Relaxed structures from a DFT study of these cases:
- the reaction RuO4 → RuO3* + O* at a full inhibitor layer of bis(dimethylamino)dimethylsilane (bound by SiMe2(NMe2)2 → SiC6H17N2* + ½ H2; 1.9 per nm²), less one molecule per cell, on bare Ru(0001)
- RuO4 adsorbed on a full inhibitor layer of bis(dimethylamino)dimethylsilane (bound by SiMe2(NMe2)2 → SiC6H17N2* + ½ H2; 1.9 per nm²), less one molecule per cell, on bare Ru(0001)
- RuO4 adsorbed on a full inhibitor layer of bis(dimethylamino)dimethylsilane (bound by SiMe2(NMe2)2 → SiC6H17N2* + ½ H2; 1.9 per nm²) on bare Ru(0001)
- the reaction RuO4 → RuO3* + O* at a full inhibitor layer of bis(dimethylamino)dimethylsilane (bound by SiMe2(NMe2)2 → SiC6H17N2* + ½ H2; 1.9 per nm²) on bare Ru(0001)

They can include metastable forms and reference structures, such as a clean host or a free molecule. Learned potentials proposed many of the starting structures, and made any amorphous part.

A slab (C18H51N6O4Ru101Si3), relaxed in r2SCAN+rVV10 with the first 50 atoms held:
183
Lattice="13.485 0 0 -6.7425 11.6784 0 0 0 27.5" pbc="T T F"
Ru 0 1.557 6
Ru 2.697 1.557 6
Ru 5.394 1.557 6
Ru 8.091 1.557 6
Ru 10.788 1.557 6
Ru -1.349 3.893 6
Ru 1.348 3.893 6
Ru 4.045 3.893 6
Ru 6.742 3.893 6
Ru 9.439 3.893 6
Ru -2.697 6.229 6
Ru 0 6.229 6
Ru 2.697 6.229 6
Ru 5.394 6.229 6
Ru 8.091 6.229 6
Ru -4.046 8.564 6
Ru -1.349 8.564 6
Ru 1.348 8.564 6
Ru 4.045 8.564 6
Ru 6.742 8.564 6
Ru -5.394 10.9 6
Ru -2.697 10.9 6
Ru 0 10.9 6
Ru 2.697 10.9 6
Ru 5.394 10.9 6
Ru 1.348 0.779 8.126
Ru 4.045 0.779 8.126
Ru 6.742 0.779 8.126
Ru 9.439 0.779 8.126
Ru 12.136 0.779 8.126
Ru 0 3.114 8.126
Ru 2.697 3.114 8.126
Ru 5.394 3.114 8.126
Ru 8.091 3.114 8.126
Ru 10.788 3.114 8.126
Ru -1.349 5.45 8.126
Ru 1.348 5.45 8.126
Ru 4.045 5.45 8.126
Ru 6.742 5.45 8.126
Ru 9.439 5.45 8.126
Ru -2.697 7.786 8.126
Ru 0 7.786 8.126
Ru 2.697 7.786 8.126
Ru 5.394 7.786 8.126
Ru 8.091 7.786 8.126
Ru -4.046 10.121 8.126
Ru -1.349 10.121 8.126
Ru 1.348 10.121 8.126
Ru 4.045 10.121 8.126
Ru 6.742 10.121 8.126
Ru 10.801 1.548 10.246
Ru 6.726 3.887 10.243
Ru 9.451 3.888 10.249
Ru -2.676 6.248 10.224
Ru 5.397 6.232 10.216
Ru 8.095 6.215 10.221
Ru 1.354 8.562 10.248
Ru 6.732 8.578 10.241
Ru -5.4 10.898 10.225
Ru -2.681 10.9 10.242
Ru -0.018 10.89 10.227
Ru 2.703 10.883 10.245
Ru -0.013 1.561 10.285
Ru 2.687 1.557 10.25
Ru 5.4 1.569 10.279
Ru 8.08 1.55 10.255
Ru -1.339 3.886 10.27
Ru 1.341 3.89 10.255
Ru 4.066 3.899 10.268
Ru 0.003 6.212 10.263
Ru 2.707 6.221 10.25
Ru -4.023 8.562 10.265
Ru -1.364 8.567 10.259
Ru 4.047 8.565 10.251
Ru 5.391 10.902 10.265
Ru 1.359 0.781 12.283
Ru 4.021 0.8 12.278
Ru 6.737 0.752 12.319
Ru 9.43 0.778 12.261
Ru 2.701 3.083 12.263
Ru 10.759 3.08 12.331
Ru 8.079 3.187 12.303
Ru -1.297 5.423 12.33
Ru 6.805 5.435 12.322
Ru 1.349 5.483 12.298
Ru 4.014 5.46 12.311
Ru 7.999 7.749 12.32
Ru 0.03 7.782 12.28
Ru 2.677 7.79 12.287
Ru 5.403 7.771 12.3
Ru 1.337 10.107 12.305
Ru 4.057 10.069 12.278
Ru 6.763 10.102 12.34
Ru -4.013 10.181 12.346
Ru 12.104 0.745 12.392
Ru -0.008 3.142 12.414
Ru 5.368 3.117 12.427
Ru 9.357 5.401 12.358
Ru -2.7 7.857 12.427
Ru -1.324 10.117 12.386
O -2.622 6.194 13.515
O 8.05 4.695 13.723
O -5.314 10.354 13.898
C -0.096 10.7 14.049
H 1.022 10.341 14.134
H 6.748 0.124 14.304
C 3.289 5.364 14.32
Ru -4.495 8.61 14.282
H 9.612 0.726 14.365
H 2.458 4.648 14.424
H 4.898 7.422 14.427
C 10.445 3.203 14.454
H 3.547 10.744 14.567
N 11.748 0.602 14.661
H 3.52 2.119 14.737
H 10.414 4.256 14.744
H 2.918 6.317 14.731
H 4.977 1.139 14.814
H 1.263 1.486 14.799
H 9.479 2.787 14.751
N -0.124 3.093 14.757
N 5.35 3.202 14.803
H 0.32 7.68 14.789
C 10.374 0.113 14.887
H 7.103 2.05 15.037
H 0.662 5.054 14.996
H 5.736 10.34 15.021
H -2.987 11.051 14.986
H -1.093 4.974 15.065
H 6.496 7.871 15.089
C 4.51 2.053 15.185
Si 11.811 2.311 15.217
H 1.915 3.065 15.223
H -1.411 7.708 15.2
C 1.051 2.416 15.331
H 7.331 3.779 15.309
C 5.551 7.362 15.318
H -6.569 11.599 15.328
C -0.177 4.459 15.353
Si 4.627 4.759 15.44
C 5.867 11.348 15.426
C 6.652 2.949 15.467
C -0.419 8.028 15.53
N 5.794 5.991 15.695
O -3.996 7.726 15.651
Si -0.4 9.88 15.751
H 10.102 0.153 15.951
H 5.039 7.938 16.111
C -3.045 10.87 16.06
H -3.784 10.073 16.234
H 4.422 1.963 16.275
H 2.066 8.535 16.279
H 0.923 2.209 16.402
H -0.121 4.405 16.448
H 7.761 6.225 16.411
H 3.302 0.096 16.547
H 6.496 2.772 16.54
H -0.199 7.519 16.475
H 5.578 11.346 16.485
N -1.759 10.509 16.607
C 6.772 5.929 16.775
N 0.962 10.258 16.763
C 2.039 9.328 17.028
H 3.013 9.834 17.002
C 11.74 2.266 17.098
H 3.068 3.658 17.118
C 3.921 4.338 17.139
H 6.842 4.925 17.19
H 8.674 0.336 17.443
H 6.902 0.405 17.39
H 10.881 1.669 17.416
H 11.57 3.275 17.479
H -0.866 1.859 17.601
H 3.58 5.28 17.579
H 6.491 6.607 17.595
C 1.011 11.434 17.602
H 4.663 3.916 17.823
H 1.947 8.858 18.021
C -1.894 10.112 18.003
H -2.623 9.299 18.112
H -0.939 9.772 18.406
H -2.237 10.959 18.611
H 0.979 11.175 18.671

A slab (C12H34N4O4Ru101Si2), relaxed in r2SCAN+rVV10 with the first 50 atoms held:
157
Lattice="13.485 0 0 -6.7425 11.6784 0 0 0 25" pbc="T T F"
Ru 0 1.557 6
Ru 2.697 1.557 6
Ru 5.394 1.557 6
Ru 8.091 1.557 6
Ru 10.788 1.557 6
Ru -1.349 3.893 6
Ru 1.348 3.893 6
Ru 4.045 3.893 6
Ru 6.742 3.893 6
Ru 9.439 3.893 6
Ru -2.697 6.229 6
Ru 0 6.229 6
Ru 2.697 6.229 6
Ru 5.394 6.229 6
Ru 8.091 6.229 6
Ru -4.046 8.564 6
Ru -1.349 8.564 6
Ru 1.348 8.564 6
Ru 4.045 8.564 6
Ru 6.742 8.564 6
Ru -5.394 10.9 6
Ru -2.697 10.9 6
Ru 0 10.9 6
Ru 2.697 10.9 6
Ru 5.394 10.9 6
Ru 1.348 0.779 8.126
Ru 4.045 0.779 8.126
Ru 6.742 0.779 8.126
Ru 9.439 0.779 8.126
Ru 12.136 0.779 8.126
Ru 0 3.114 8.126
Ru 2.697 3.114 8.126
Ru 5.394 3.114 8.126
Ru 8.091 3.114 8.126
Ru 10.788 3.114 8.126
Ru -1.349 5.45 8.126
Ru 1.348 5.45 8.126
Ru 4.045 5.45 8.126
Ru 6.742 5.45 8.126
Ru 9.439 5.45 8.126
Ru -2.697 7.786 8.126
Ru 0 7.786 8.126
Ru 2.697 7.786 8.126
Ru 5.394 7.786 8.126
Ru 8.091 7.786 8.126
Ru -4.046 10.121 8.126
Ru -1.349 10.121 8.126
Ru 1.348 10.121 8.126
Ru 4.045 10.121 8.126
Ru 6.742 10.121 8.126
Ru 8.088 1.562 10.237
Ru 10.804 1.561 10.247
Ru -2.694 6.222 10.25
Ru 0.003 6.234 10.249
Ru 5.4 6.214 10.247
Ru 8.089 6.216 10.246
Ru -1.352 8.572 10.245
Ru 6.743 8.563 10.235
Ru -5.395 10.905 10.223
Ru -2.692 10.907 10.232
Ru 0.015 10.906 10.225
Ru 5.392 10.907 10.242
Ru 2.692 1.546 10.259
Ru -0.007 1.563 10.28
Ru 5.39 1.556 10.253
Ru -1.334 3.876 10.255
Ru 1.346 3.889 10.261
Ru 4.06 3.892 10.256
Ru 6.731 3.896 10.277
Ru 9.448 3.88 10.253
Ru 2.703 6.221 10.251
Ru 1.338 8.55 10.256
Ru -4.029 8.569 10.263
Ru 4.042 8.574 10.256
Ru 2.7 10.892 10.258
Ru 4.025 0.74 12.295
Ru 1.392 0.805 12.297
Ru 6.77 0.764 12.276
Ru 9.409 0.763 12.262
Ru 2.688 3.084 12.273
Ru 8.1 3.114 12.276
Ru 10.747 3.106 12.324
Ru -1.351 5.444 12.282
Ru 9.426 5.436 12.271
Ru 1.335 5.504 12.273
Ru 4.007 5.458 12.332
Ru 2.687 7.793 12.292
Ru 5.353 7.797 12.279
Ru 8.078 7.838 12.289
Ru 1.384 10.136 12.289
Ru 4.048 10.093 12.287
Ru 6.813 10.074 12.296
Ru 12.138 0.734 12.371
Ru 0.027 3.129 12.414
Ru 5.395 3.081 12.376
Ru 6.754 5.49 12.377
Ru -2.719 7.703 12.356
Ru 0.012 7.803 12.374
Ru -1.275 10.174 12.377
Ru -4.062 10.123 12.476
O 8.059 9.313 13.726
O -0.56 9.132 13.935
O -2.792 7.694 14.296
C 10.364 3.052 14.434
H 5.362 7.506 14.41
H -1.424 5.107 14.497
C 3.74 5.46 14.465
Ru -2.429 9.518 14.487
N 12.096 0.624 14.642
N 5.442 3.015 14.637
N 6.63 5.778 14.643
H 0.724 0.305 14.707
H 9.498 2.447 14.722
H 7.544 2.8 14.745
N -0.216 3.345 14.73
H 2.863 4.877 14.746
H 4.243 10.502 14.703
H 9.99 0.282 14.817
H 4.375 1.194 14.813
H 6.633 1.287 14.815
H 3.364 2.644 14.762
H 0.311 5.396 14.789
H 7.08 7.844 14.815
H 10.212 4.053 14.85
H 8.678 6.219 14.916
H 3.564 6.469 14.854
C -0.537 4.757 15.05
C 6.242 7.171 14.992
H 6.49 10.564 15.002
C 4.294 2.235 15.15
C 6.645 2.334 15.146
C 4.195 11.515 15.13
Si 11.858 2.327 15.168
H 8.248 4.52 15.188
Si 5.259 4.733 15.161
C 6.556 11.634 15.199
H 1.361 2.03 15.264
H 1.744 3.747 15.337
C 7.92 5.543 15.33
C 0.974 3.007 15.533
O -2.927 10.554 15.725
H 5.952 7.25 16.049
H -0.755 4.892 16.119
H 4.274 2.224 16.248
H 6.678 2.347 16.244
H 4.216 11.424 16.224
H 13.38 0.114 16.281
H 7.83 5.745 16.405
H 0.752 3.035 16.607
C 11.75 2.294 17.05
C 5.302 4.696 17.045
H 10.78 1.881 17.339
H -1.701 3.31 17.449
H 4.415 4.186 17.427
H 6.178 4.199 17.468
H 5.274 5.71 17.45
H -0.964 1.714 17.56

A slab (C12H34N4O4Ru101Si2), relaxed in r2SCAN+rVV10 with the first 50 atoms held:
157
Lattice="13.485 0 0 -6.7425 11.6784 0 0 0 25" pbc="T T F"
Ru 0 1.557 6
Ru 2.697 1.557 6
Ru 5.394 1.557 6
Ru 8.091 1.557 6
Ru 10.788 1.557 6
Ru -1.349 3.893 6
Ru 1.348 3.893 6
Ru 4.045 3.893 6
Ru 6.742 3.893 6
Ru 9.439 3.893 6
Ru -2.697 6.229 6
Ru 0 6.229 6
Ru 2.697 6.229 6
Ru 5.394 6.229 6
Ru 8.091 6.229 6
Ru -4.046 8.564 6
Ru -1.349 8.564 6
Ru 1.348 8.564 6
Ru 4.045 8.564 6
Ru 6.742 8.564 6
Ru -5.394 10.9 6
Ru -2.697 10.9 6
Ru 0 10.9 6
Ru 2.697 10.9 6
Ru 5.394 10.9 6
Ru 1.348 0.779 8.126
Ru 4.045 0.779 8.126
Ru 6.742 0.779 8.126
Ru 9.439 0.779 8.126
Ru 12.136 0.779 8.126
Ru 0 3.114 8.126
Ru 2.697 3.114 8.126
Ru 5.394 3.114 8.126
Ru 8.091 3.114 8.126
Ru 10.788 3.114 8.126
Ru -1.349 5.45 8.126
Ru 1.348 5.45 8.126
Ru 4.045 5.45 8.126
Ru 6.742 5.45 8.126
Ru 9.439 5.45 8.126
Ru -2.697 7.786 8.126
Ru 0 7.786 8.126
Ru 2.697 7.786 8.126
Ru 5.394 7.786 8.126
Ru 8.091 7.786 8.126
Ru -4.046 10.121 8.126
Ru -1.349 10.121 8.126
Ru 1.348 10.121 8.126
Ru 4.045 10.121 8.126
Ru 6.742 10.121 8.126
Ru 8.087 1.55 10.233
Ru -1.342 3.885 10.249
Ru 0.001 6.222 10.249
Ru 5.401 6.22 10.246
Ru 1.34 8.528 10.239
Ru -1.336 8.565 10.232
Ru 4.045 8.57 10.242
Ru 6.746 8.569 10.243
Ru -5.397 10.905 10.235
Ru -2.693 10.903 10.243
Ru -0.025 10.909 10.233
Ru 2.722 10.916 10.218
Ru 5.4 10.906 10.247
Ru -0.006 1.561 10.279
Ru 2.694 1.553 10.264
Ru 5.394 1.562 10.261
Ru 10.81 1.56 10.256
Ru 1.345 3.885 10.269
Ru 4.057 3.886 10.258
Ru 6.727 3.895 10.284
Ru 9.445 3.89 10.251
Ru -2.695 6.232 10.269
Ru 2.705 6.212 10.254
Ru 8.087 6.223 10.251
Ru -4.037 8.568 10.252
Ru 1.465 10.049 12.239
Ru 4.046 0.742 12.302
Ru 1.39 0.768 12.289
Ru 9.371 0.751 12.301
Ru 2.682 3.09 12.285
Ru 8.09 3.122 12.274
Ru 10.732 3.125 12.327
Ru -1.374 5.456 12.299
Ru 1.343 5.493 12.278
Ru 4.013 5.475 12.329
Ru 9.434 5.476 12.285
Ru -2.721 7.805 12.293
Ru 2.694 7.782 12.283
Ru 5.386 7.829 12.262
Ru 8.13 7.817 12.274
Ru -4.093 10.115 12.289
Ru 4.052 10.09 12.279
Ru 6.772 10.104 12.281
Ru 12.134 0.734 12.373
Ru 6.777 0.826 12.433
Ru 0.001 3.138 12.412
Ru 5.383 3.137 12.406
Ru 6.751 5.504 12.379
Ru -0.001 7.825 12.375
Ru -1.407 10.055 12.452
O -1.268 11.604 13.839
O 8.161 0.733 13.967
O -0.67 8.882 13.973
Ru 0.456 10.606 14.328
C 10.311 3.019 14.427
H -1.581 5.085 14.401
C 3.74 5.753 14.438
H 3.185 3.063 14.533
N 12.113 0.613 14.634
N 6.696 5.807 14.641
H 5.666 7.689 14.585
H 0.755 0.459 14.688
H 9.441 2.406 14.684
N 5.279 3.207 14.73
N -0.299 3.388 14.725
H 3.684 6.804 14.749
H 7.439 7.789 14.691
H 4.289 10.464 14.685
H 2.821 5.288 14.808
H 0.138 5.462 14.759
H 6.626 10.614 14.821
H 4.006 1.535 14.903
H 10.171 4.01 14.868
H 8.779 5.946 14.857
H 10.028 0.221 14.968
H 8.138 4.309 15.021
C -0.693 4.791 14.994
C 6.559 7.229 15.031
C 3.988 2.605 15.116
H 7.305 2.649 15.095
C 6.614 11.669 15.128
Si 11.813 2.306 15.16
Si 5.205 4.95 15.172
C 4.258 11.454 15.166
H 1.62 3.93 15.346
C 7.952 5.347 15.262
H 6.127 1.398 15.383
H 1.333 2.189 15.354
C 6.314 2.463 15.491
C 0.889 3.156 15.566
O 1.371 10.088 15.663
H -0.966 4.945 16.048
H 6.489 7.33 16.124
H 13.418 0.031 16.224
H 3.772 2.746 16.186
H 4.377 11.3 16.245
H 7.93 5.475 16.352
H 6.278 2.721 16.555
H 0.639 3.222 16.632
C 11.716 2.254 17.039
C 5.186 5.055 17.055
H 10.755 1.816 17.323
H 4.906 6.069 17.348
H 12.501 1.678 17.533
H -1.747 3.264 17.457
H 4.423 4.395 17.472
H 6.13 4.814 17.547

A slab (C12H34N4O4Ru101Si2), relaxed in r2SCAN+rVV10 with the first 50 atoms held:
157
Lattice="13.485 0 0 -6.7425 11.6784 0 0 0 25" pbc="T T F"
Ru 0 1.557 6
Ru 2.697 1.557 6
Ru 5.394 1.557 6
Ru 8.091 1.557 6
Ru 10.788 1.557 6
Ru -1.349 3.893 6
Ru 1.348 3.893 6
Ru 4.045 3.893 6
Ru 6.742 3.893 6
Ru 9.439 3.893 6
Ru -2.697 6.229 6
Ru 0 6.229 6
Ru 2.697 6.229 6
Ru 5.394 6.229 6
Ru 8.091 6.229 6
Ru -4.046 8.564 6
Ru -1.349 8.564 6
Ru 1.348 8.564 6
Ru 4.045 8.564 6
Ru 6.742 8.564 6
Ru -5.394 10.9 6
Ru -2.697 10.9 6
Ru 0 10.9 6
Ru 2.697 10.9 6
Ru 5.394 10.9 6
Ru 1.348 0.779 8.126
Ru 4.045 0.779 8.126
Ru 6.742 0.779 8.126
Ru 9.439 0.779 8.126
Ru 12.136 0.779 8.126
Ru 0 3.114 8.126
Ru 2.697 3.114 8.126
Ru 5.394 3.114 8.126
Ru 8.091 3.114 8.126
Ru 10.788 3.114 8.126
Ru -1.349 5.45 8.126
Ru 1.348 5.45 8.126
Ru 4.045 5.45 8.126
Ru 6.742 5.45 8.126
Ru 9.439 5.45 8.126
Ru -2.697 7.786 8.126
Ru 0 7.786 8.126
Ru 2.697 7.786 8.126
Ru 5.394 7.786 8.126
Ru 8.091 7.786 8.126
Ru -4.046 10.121 8.126
Ru -1.349 10.121 8.126
Ru 1.348 10.121 8.126
Ru 4.045 10.121 8.126
Ru 6.742 10.121 8.126
Ru 2.688 1.558 10.25
Ru 8.085 1.557 10.244
Ru 10.801 1.559 10.248
Ru 5.395 6.217 10.249
Ru -4.037 8.569 10.246
Ru -1.354 8.571 10.24
Ru 6.743 8.568 10.247
Ru -5.394 10.902 10.239
Ru -2.695 10.895 10.247
Ru 5.391 10.903 10.249
Ru -0.009 1.566 10.273
Ru 5.394 1.56 10.25
Ru -1.339 3.882 10.256
Ru 1.345 3.888 10.257
Ru 4.057 3.894 10.257
Ru 6.73 3.899 10.273
Ru 9.443 3.892 10.255
Ru -2.698 6.231 10.261
Ru 0.001 6.229 10.252
Ru 2.706 6.221 10.254
Ru 8.088 6.225 10.256
Ru 1.349 8.563 10.251
Ru 4.041 8.564 10.253
Ru -0.005 10.896 10.257
Ru 2.695 10.896 10.252
Ru 1.369 0.801 12.276
Ru 4.03 0.788 12.271
Ru 6.781 0.769 12.279
Ru 9.412 0.752 12.265
Ru 2.682 3.099 12.277
Ru 8.095 3.114 12.273
Ru 10.738 3.097 12.329
Ru 9.432 5.44 12.276
Ru -1.341 5.45 12.286
Ru 1.352 5.484 12.277
Ru 4.019 5.465 12.345
Ru 0.03 7.779 12.275
Ru 2.666 7.798 12.298
Ru 5.385 7.817 12.272
Ru 8.091 7.8 12.263
Ru -4.077 10.141 12.349
Ru 1.375 10.122 12.3
Ru 4.03 10.084 12.292
Ru 6.723 10.097 12.267
Ru 12.128 0.736 12.361
Ru 0.016 3.136 12.413
Ru 5.399 3.086 12.381
Ru 6.767 5.484 12.379
Ru -2.696 7.76 12.361
Ru -1.325 10.136 12.366
O -2.75 7.674 14.315
O -4.181 10.147 14.313
O -1.322 10.257 14.313
C 10.378 2.907 14.447
H -1.559 5.045 14.425
C 3.85 5.561 14.489
H 0.846 0.434 14.578
N 12.199 0.574 14.613
N 5.44 3.024 14.643
N 6.763 5.724 14.647
H 5.648 7.556 14.563
H 9.54 2.249 14.706
H 7.521 2.622 14.738
H 3.344 2.787 14.736
N -0.244 3.369 14.714
H 7.417 7.735 14.697
H 4.436 10.402 14.703
H 6.734 10.573 14.692
H 4.264 1.275 14.785
H 2.937 5.08 14.843
H 0.155 5.448 14.763
H 8.852 5.947 14.846
H 3.784 6.599 14.835
H 10.131 0.13 14.931
H 6.479 1.205 14.871
H 10.169 3.882 14.894
C -0.662 4.762 15.005
C 6.554 7.14 15.025
C 6.721 11.62 15.03
C 4.239 2.316 15.136
H 8.257 4.297 15.102
Ru -2.719 9.347 15.116
C 6.589 2.257 15.165
Si 11.908 2.259 15.171
H 1.73 3.85 15.182
Si 5.335 4.756 15.17
C 4.372 11.399 15.163
C 8.042 5.342 15.278
H 1.355 2.137 15.373
C 0.973 3.143 15.514
H -0.923 4.899 16.064
H 6.468 7.252 16.115
H -6.646 11.618 16.123
H 4.2 2.302 16.234
H 4.482 11.284 16.249
H 6.639 2.303 16.261
H 8.017 5.532 16.359
H 0.785 3.317 16.58
O -2.699 9.332 16.809
C 11.881 2.188 17.051
C 5.39 4.723 17.051
H 10.958 1.708 17.385
H 4.496 4.236 17.447
H 5.383 5.743 17.441
H -0.768 1.645 17.498
H -1.605 3.195 17.476
H 6.259 4.216 17.476

A slab (C12H34N4O4Ru101Si2), relaxed in r2SCAN+rVV10 with the first 50 atoms held:
157
Lattice="13.485 0 0 -6.7425 11.6784 0 0 0 25" pbc="T T F"
Ru 0 1.557 6
Ru 2.697 1.557 6
Ru 5.394 1.557 6
Ru 8.091 1.557 6
Ru 10.788 1.557 6
Ru -1.349 3.893 6
Ru 1.348 3.893 6
Ru 4.045 3.893 6
Ru 6.742 3.893 6
Ru 9.439 3.893 6
Ru -2.697 6.229 6
Ru 0 6.229 6
Ru 2.697 6.229 6
Ru 5.394 6.229 6
Ru 8.091 6.229 6
Ru -4.046 8.564 6
Ru -1.349 8.564 6
Ru 1.348 8.564 6
Ru 4.045 8.564 6
Ru 6.742 8.564 6
Ru -5.394 10.9 6
Ru -2.697 10.9 6
Ru 0 10.9 6
Ru 2.697 10.9 6
Ru 5.394 10.9 6
Ru 1.348 0.779 8.126
Ru 4.045 0.779 8.126
Ru 6.742 0.779 8.126
Ru 9.439 0.779 8.126
Ru 12.136 0.779 8.126
Ru 0 3.114 8.126
Ru 2.697 3.114 8.126
Ru 5.394 3.114 8.126
Ru 8.091 3.114 8.126
Ru 10.788 3.114 8.126
Ru -1.349 5.45 8.126
Ru 1.348 5.45 8.126
Ru 4.045 5.45 8.126
Ru 6.742 5.45 8.126
Ru 9.439 5.45 8.126
Ru -2.697 7.786 8.126
Ru 0 7.786 8.126
Ru 2.697 7.786 8.126
Ru 5.394 7.786 8.126
Ru 8.091 7.786 8.126
Ru -4.046 10.121 8.126
Ru -1.349 10.121 8.126
Ru 1.348 10.121 8.126
Ru 4.045 10.121 8.126
Ru 6.742 10.121 8.126
Ru 8.093 1.561 10.232
Ru 10.803 1.559 10.248
Ru -2.692 6.189 10.19
Ru -4.046 8.584 10.237
Ru -1.338 8.586 10.237
Ru -5.386 10.906 10.247
Ru -2.693 10.923 10.243
Ru 2.697 10.898 10.246
Ru 5.392 10.904 10.248
Ru -0.012 1.567 10.263
Ru 2.697 1.565 10.253
Ru 5.385 1.571 10.257
Ru -1.337 3.872 10.252
Ru 1.343 3.895 10.258
Ru 4.057 3.898 10.254
Ru 6.731 3.904 10.277
Ru 9.437 3.882 10.251
Ru 0.003 6.245 10.261
Ru 2.702 6.223 10.255
Ru 5.399 6.219 10.254
Ru 8.083 6.239 10.269
Ru 1.343 8.552 10.258
Ru 4.043 8.57 10.258
Ru 6.75 8.559 10.254
Ru -0.012 10.898 10.26
Ru -2.69 7.688 12.223
Ru 1.339 0.805 12.277
Ru 4.033 0.844 12.329
Ru 6.801 0.777 12.273
Ru 9.404 0.757 12.261
Ru 2.692 3.084 12.276
Ru 8.093 3.112 12.272
Ru 10.739 3.114 12.328
Ru -1.35 5.447 12.274
Ru 9.44 5.442 12.27
Ru 1.344 5.498 12.28
Ru 4.008 5.463 12.34
Ru 2.685 7.799 12.299
Ru 5.377 7.817 12.287
Ru 8.168 7.853 12.339
Ru 1.378 10.142 12.294
Ru 4.027 10.099 12.285
Ru 6.728 10.119 12.267
Ru 12.136 0.742 12.37
Ru 0.028 3.13 12.407
Ru 5.387 3.091 12.391
Ru 6.754 5.498 12.386
Ru -0.012 7.834 12.397
Ru -4.112 10.11 12.43
Ru -1.268 10.104 12.432
O -2.69 11.014 13.571
O -4.453 8.907 14.07
O -0.892 8.892 14.051
H 5.439 7.56 14.436
C 10.401 3.063 14.452
H -1.41 5.105 14.477
C 3.766 5.523 14.475
Ru -2.663 8.248 14.495
N 12.112 0.614 14.63
H 7.578 2.834 14.645
H 0.74 0.313 14.688
H 9.53 2.471 14.748
N 5.475 3.059 14.671
N -0.189 3.345 14.697
N 6.659 5.798 14.655
H 4.23 10.509 14.706
H 2.873 4.986 14.796
H 0.333 5.398 14.759
H 3.635 6.548 14.842
H 7.177 7.847 14.788
H 6.51 10.53 14.8
H 10.007 0.304 14.852
H 6.67 1.336 14.852
H 3.414 2.672 14.909
H 10.27 4.068 14.869
H 8.727 6.147 14.916
H 4.436 1.241 14.956
C -0.515 4.756 15.018
C 6.322 7.203 14.997
C 6.706 2.397 15.132
C 4.21 11.519 15.142
C 6.567 11.58 15.12
Si 11.899 2.324 15.165
H 1.799 3.725 15.19
H 8.229 4.484 15.228
Si 5.276 4.782 15.178
H 1.371 2.021 15.252
C 4.361 2.284 15.269
C 7.94 5.521 15.343
C 1.02 3.023 15.473
O -2.669 6.971 15.626
H -0.738 4.895 16.084
H 6.069 7.304 16.062
H 6.824 2.466 16.222
H 4.258 11.421 16.234
H 6.631 11.601 16.216
H 4.396 2.326 16.365
H 7.868 5.758 16.412
H 0.844 3.129 16.551
C 11.857 2.274 17.047
C 5.304 4.767 17.063
H 10.901 1.859 17.374
H 4.369 4.353 17.446
H -0.835 1.686 17.515
H -1.574 3.286 17.454
H 6.125 4.196 17.501
H 5.373 5.785 17.452
